Relaxed structures from a DFT study of these cases:
- the sublimation Ga2(C7H17N2O)2(Me)4(s) → Ga2(C7H17N2O)2(Me)4(g) (C7H17N2O has SMILES CN(C)CC([O-])CN(C)C); molecular crystal, 1 formula unit per primitive cell, hypothetical packing copied from the In analogue, an ordered model of a disordered crystal
- the sublimation 1/2 Ga2(C7H17N2O)2(Me)4(s) → GaC9H23N2O(g) (C7H17N2O has SMILES CN(C)CC([O-])CN(C)C); molecular crystal, 1 formula unit per primitive cell, hypothetical packing copied from the In analogue, an ordered model of a disordered crystal
- solid Ga2(C7H17N2O)2(Me)4 (C7H17N2O has SMILES CN(C)CC([O-])CN(C)C); molecular crystal, 1 formula unit per primitive cell, hypothetical packing copied from the In analogue, an ordered model of a disordered crystal
- gaseous Ga2(C7H17N2O)2(Me)4 (C7H17N2O has SMILES CN(C)CC([O-])CN(C)C); 1 formula unit per primitive cell, hypothetical packing copied from the In analogue, an ordered model of a disordered crystal
- gaseous GaC9H23N2O, the monomer of Ga2(C7H17N2O)2(Me)4 (C7H17N2O has SMILES CN(C)CC([O-])CN(C)C); 1 formula unit per primitive cell, hypothetical packing copied from the In analogue, an ordered model of a disordered crystal

They can include metastable forms, forms that only their symmetry keeps from distorting, and reference structures, such as a clean host or a free molecule. Many lattices were held, and may come from another functional.

The crystal (GaC9H23N2O), relaxed in rev-vdW-DF2 with the lattice free:
{"group": "P-1", "cell": {"a": 8.121, "b": 8.259, "c": 9.847, "alpha": 66.56, "beta": 87.09, "gamma": 84.64}, "sites": [["C", "2i", 0.0162, 0.5579, 0.7068], ["C", "2i", 0.1829, 0.9346, 0.1254], ["C", "2i", 0.184, 0.6218, 0.8686], ["C", "2i", 0.2153, 0.7778, 0.6047], ["C", "2i", 0.2613, 0.757, 0.4593], ["C", "2i", 0.2715, 0.2378, 0.6825], ["C", "2i", 0.301, 0.939, 0.3446], ["C", "2i", 0.4037, 0.1142, 0.1035], ["C", "2i", 0.4317, 0.5265, 0.2047], ["Ga", "2i", 0.4337, 0.4099, 0.6654], ["H", "2i", 0.0072, 0.5676, 0.2005], ["H", "2i", 0.0119, 0.5378, 0.6033], ["H", "2i", 0.0852, 0.3412, 0.294], ["H", "2i", 0.0864, 0.7194, 0.8809], ["H", "2i", 0.0896, 0.0485, 0.1104], ["H", "2i", 0.1101, 0.8808, 0.5869], ["H", "2i", 0.1247, 0.8126, 0.1932], ["H", "2i", 0.1527, 0.714, 0.4216], ["H", "2i", 0.1659, 0.4914, 0.9575], ["H", "2i", 0.1902, 0.2925, 0.5856], ["H", "2i", 0.1938, 0.2055, 0.7833], ["H", "2i", 0.1976, 0.0382, 0.3454], ["H", "2i", 0.2137, 0.9327, 0.0158], ["H", "2i", 0.3051, 0.6611, 0.8833], ["H", "2i", 0.3076, 0.5956, 0.1927], ["H", "2i", 0.3209, 0.2317, 0.0992], ["H", "2i", 0.3229, 0.8255, 0.6379], ["H", "2i", 0.336, 0.1143, 0.6831], ["H", "2i", 0.4128, 0.9759, 0.3815], ["H", "2i", 0.4184, 0.3828, 0.2563], ["H", "2i", 0.4254, 0.1239, 0.9895], ["H", "2i", 0.4772, 0.8793, 0.8508], ["H", "2i", 0.4867, 0.5587, 0.0936], ["N", "2i", 0.178, 0.6105, 0.7246], ["N", "2i", 0.3329, 0.9482, 0.1944], ["O", "2i", 0.3974, 0.6293, 0.4823]]}

A free molecule (18 C, 2 Ga, 46 H, 4 N and 2 O atoms), relaxed in rev-vdW-DF2:
72
pbc="F F F"
H 0.774 2.82 -4.034
H -0.562 2.981 -2.875
H 0.506 4.386 -3.194
H 3.416 2.818 -1.547
H 2.873 4.288 -2.424
H 3.034 2.725 -3.286
H -3.205 4.242 1.194
H -3.937 2.638 1.537
H -3.024 2.886 0.035
H -2.821 2.498 3.638
H -2.048 4.098 3.396
H -1.046 2.645 3.73
H -0.774 -2.82 4.034
H 0.562 -2.981 2.875
H -0.506 -4.386 3.194
H -3.416 -2.818 1.547
H -2.873 -4.288 2.424
H -3.034 -2.725 3.286
H 3.205 -4.242 -1.194
H 3.937 -2.638 -1.537
H 3.024 -2.886 -0.035
H 2.821 -2.498 -3.638
H 2.048 -4.098 -3.396
H 1.046 -2.645 -3.73
H 1.787 3.161 -0.004
H 0.771 4.434 -0.75
H 0.192 3.1 1.882
H -0.754 4.375 1.053
H -1.787 -3.161 0.004
H -0.771 -4.434 0.75
H -0.192 -3.1 -1.882
H 0.754 -4.375 -1.053
H -1.126 2.77 -0.861
H 1.126 -2.77 0.861
H 3.053 -0.592 0.22
H 3.035 1.158 -0.065
H 3.625 0.055 -1.341
H -0.744 0.681 -2.95
H -0.405 -1.056 -3.046
H 0.72 0.113 -3.796
H -3.053 0.592 -0.22
H -3.035 -1.158 0.065
H -3.625 -0.055 1.341
H 0.744 -0.681 2.95
H 0.405 1.056 3.046
H -0.72 -0.113 3.796
N 1.363 2.821 -2.017
N -1.852 2.696 1.785
N -1.363 -2.821 2.017
N 1.852 -2.696 -1.785
O -0.026 1.247 0.019
O 0.026 -1.247 -0.019
C 0.475 3.277 -3.08
C 2.74 3.186 -2.331
C -3.062 3.141 1.102
C -1.943 3.005 3.208
C -0.475 -3.277 3.08
C -2.74 -3.186 2.331
C 3.062 -3.141 -1.102
C 1.943 -3.005 -3.208
C 0.957 3.333 -0.711
C -0.649 3.271 1.188
C -0.957 -3.333 0.711
C 0.649 -3.271 -1.188
C -0.281 2.626 -0.152
C 0.281 -2.626 0.152
C 2.877 0.181 -0.544
C 0.062 -0.067 -2.932
C -2.877 -0.181 0.544
C -0.062 0.067 2.932
Ga 1.024 0.04 -1.211
Ga -1.024 -0.04 1.211

A free molecule (18 C, 2 Ga, 46 H, 4 N and 2 O atoms), relaxed in rev-vdW-DF2:
72
pbc="F F F"
H -0.653 2.818 -3.976
H -1.473 3.001 -2.411
H -0.611 4.401 -3.126
H 2.719 2.917 -2.62
H 1.857 4.366 -3.239
H 1.738 2.8 -4.104
H -2.577 4.213 2.263
H -3.121 2.582 2.788
H -2.745 2.879 1.077
H -1.373 2.503 4.423
H -0.761 4.115 3.935
H 0.33 2.688 3.928
H -0.214 -2.833 -4.013
H -0.994 -3.161 -2.451
H 0.073 -4.401 -3.184
H 3.134 -2.427 -2.655
H 2.506 -3.984 -3.294
H 2.146 -2.445 -4.139
H -2.682 -3.069 2.751
H -2.266 -3.283 1.037
H -1.894 -4.589 2.206
H -0.965 -2.742 4.388
H -0.112 -4.234 3.88
H 0.745 -2.656 3.893
H 1.755 3.26 -0.599
H 0.472 4.468 -0.918
H 0.884 3.177 1.786
H -0.33 4.392 1.279
H 2.237 -2.942 -0.639
H 1.155 -4.33 -0.976
H 1.366 -3.025 1.746
H 0.354 -4.406 1.222
H -1.232 2.651 -0.357
H -0.808 -2.805 -0.393
H 3.097 -0.64 -1.232
H 2.96 1.127 -1.22
H 2.875 0.241 -2.771
H -1.691 0.772 -2.232
H -1.554 -0.995 -2.244
H -0.831 -0.041 -3.565
H -2.748 0.671 0.663
H -2.61 -1.096 0.651
H -2.928 -0.242 2.183
H 1.592 -0.784 2.893
H 1.455 0.983 2.905
H 0.412 0.006 3.979
N 0.636 2.864 -2.317
N -1.068 2.701 2.353
N 1.068 -2.701 -2.353
N -0.635 -2.864 2.317
O 0.246 1.275 0.134
O 0.44 -1.223 0.118
C -0.586 3.295 -2.988
C 1.797 3.261 -3.106
C -2.444 3.117 2.106
C -0.696 3.023 3.727
C -0.073 -3.307 -3.031
C 2.276 -2.904 -3.147
C -1.932 -3.484 2.063
C -0.217 -3.142 3.687
C 0.716 3.379 -0.951
C -0.14 3.297 1.394
C 1.228 -3.215 -0.994
C 0.373 -3.297 1.351
C -0.187 2.617 0.023
C 0.219 -2.615 -0.011
C 2.591 0.213 -1.708
C -1.021 -0.063 -2.481
C -2.376 -0.193 1.232
C 0.88 0.049 2.984
Ga 0.645 0.059 -1.429
Ga -0.427 -0.043 1.509

A free molecule (9 C, 1 Ga, 23 H, 2 N and 1 O atoms), relaxed in rev-vdW-DF2:
36
pbc="F F F"
H 3.198 0.979 1.082
H 2.507 -0.141 -0.118
H 2.998 1.509 -0.624
H 0.273 3.172 1.198
H 1.663 3.443 0.091
H 1.941 2.924 1.785
H -0.323 -2.615 -2.99
H -1.447 -3.735 -2.154
H -0.226 -2.856 -1.208
H -3.436 -2.717 -2.827
H -2.561 -1.532 -3.853
H -3.693 -0.968 -2.58
H -1.371 0.741 3.936
H -1.479 1.959 2.649
H -0.125 1.999 3.818
H 2.066 -1.715 1.84
H 1.238 -1.796 3.409
H 2.501 -0.579 3.149
H -0.587 1.872 -0.471
H 0.777 1.475 -1.572
H -2.1 0.324 -1.541
H -0.801 -0.112 -2.704
H 0.613 -0.919 -0.857
O -0.791 -0.533 0.637
N 1.204 1.401 0.521
N -1.887 -1.72 -1.822
Ga 0.249 0.132 2.051
C 2.556 0.909 0.194
C 1.273 2.819 0.918
C -0.919 -2.775 -2.057
C -2.941 -1.734 -2.821
C -0.778 1.339 3.228
C 1.666 -1.107 2.664
C 0.275 1.201 -0.624
C -1.287 -0.398 -1.732
C -0.248 -0.246 -0.618

A free molecule (9 C, 1 Ga, 23 H, 2 N and 1 O atoms), relaxed in rev-vdW-DF2:
36
pbc="F F F"
H -1.609 3.066 -1.334
H 0.012 2.926 -0.602
H -0.189 2.696 -2.373
H -2.781 1.099 -2.071
H -2.006 -0.508 -1.941
H -1.432 0.668 -3.171
H 2.296 -2.17 2.408
H 0.943 -3.122 1.708
H 0.717 -1.382 2.085
H 2.377 -3.755 -0.107
H 3.752 -2.75 0.444
H 3.058 -2.517 -1.196
H -2.357 -1.411 1.948
H -1.617 -1.778 0.376
H -3.262 -1.074 0.459
H -3.261 2.619 0.954
H -1.691 3.256 1.528
H -2.696 2.244 2.592
H 0.148 -0.741 -1.144
H 0.966 0.555 -2.082
H 2.984 -0.333 -0.622
H 2.942 -0.133 1.149
H 1.756 1.618 -0.052
O 0.39 0.745 1.234
N -0.88 1.091 -1.152
N 1.835 -1.782 0.354
Ga -1.464 0.755 0.901
C -0.651 2.53 -1.382
C -1.827 0.556 -2.144
C 1.424 -2.132 1.712
C 2.806 -2.742 -0.148
C -2.257 -1.059 0.909
C -2.365 2.388 1.552
C 0.394 0.333 -1.159
C 2.326 -0.407 0.263
C 1.218 0.65 0.105
